Relaxed crystal structures

FeAl (R-3m), relaxed in r2SCAN:
{"group": "R-3m", "cell": {"a": 12.474, "c": 7.613}, "sites": [["Fe", "3a", 0, 0, 0], ["Fe", "18h", 0.0732, 0.9268, 0.2514], ["Fe", "18h", 0.1148, 0.8852, 0.5761], ["Al", "3b", 0, 0, 0.5], ["Al", "18f", 0.3844, 0, 0], ["Al", "18h", 0.1162, 0.8838, 0.9233]]}

Fe3Al4 (C2/m), relaxed in r2SCAN:
{"group": "C2/m", "cell": {"a": 10.154, "b": 7.55, "c": 7.694, "beta": 106.46}, "sites": [["Fe", "2a", 0, 0, 0], ["Fe", "4i", 0.5127, 0, 0.6989], ["Fe", "4i", 0.218, 0, 0.6437], ["Fe", "8j", 0.131, 0.2031, 0.843], ["Al", "4i", 0.2625, 0, 0.0813], ["Al", "4i", 0.0448, 0, 0.3488], ["Al", "8j", 0.3881, 0.201, 0.8492], ["Al", "8j", 0.1458, 0.319, 0.5425]]}

Fe6Al7 (R-3m), relaxed in r2SCAN:
{"group": "R-3m", "cell": {"a": 12.461, "c": 7.651}, "sites": [["Al", "3a", 0, 0, 0], ["Fe", "18h", 0.0728, 0.9272, 0.2515], ["Fe", "18h", 0.1159, 0.8841, 0.5792], ["Al", "3b", 0, 0, 0.5], ["Al", "18f", 0.3872, 0, 0], ["Al", "18h", 0.1171, 0.8829, 0.9231]]}

FeAl (P21/m), relaxed in r2SCAN:
{"group": "P2_1/m", "cell": {"a": 4.837, "b": 4.186, "c": 5.065, "beta": 97.42}, "sites": [["Fe", "2e", 0.0867, 0.25, 0.4138], ["Fe", "2e", 0.6212, 0.25, 0.1645], ["Al", "2e", 0.1364, 0.25, 0.9191], ["Al", "2e", 0.6048, 0.25, 0.6593]]}

FeAl (P21/m), no spin, relaxed in r2SCAN:
{"group": "P2_1/m", "cell": {"a": 4.846, "b": 3.999, "c": 4.883, "beta": 99.74}, "sites": [["Fe", "2e", 0.1122, 0.25, 0.4348], ["Fe", "2e", 0.6315, 0.25, 0.1953], ["Al", "2e", 0.1532, 0.25, 0.9375], ["Al", "2e", 0.6124, 0.25, 0.6829]]}

FeAl (Imma), relaxed in r2SCAN:
{"group": "Imma", "cell": {"a": 4.005, "b": 3.106, "c": 8.203}, "sites": [["Fe", "4e", 0, 0.25, 0.1109], ["Al", "4e", 0, 0.25, 0.6359]]}

Fe2Al3 (C2/m), relaxed in r2SCAN:
{"group": "I2/m", "cell": {"a": 6.436, "b": 3.12, "c": 6.53, "beta": 87.96}, "sites": [["Fe", "4i", 0.6093, 0, 0.2108], ["Al", "2a", 0, 0, 0], ["Al", "4i", 0.1809, 0, 0.407]]}
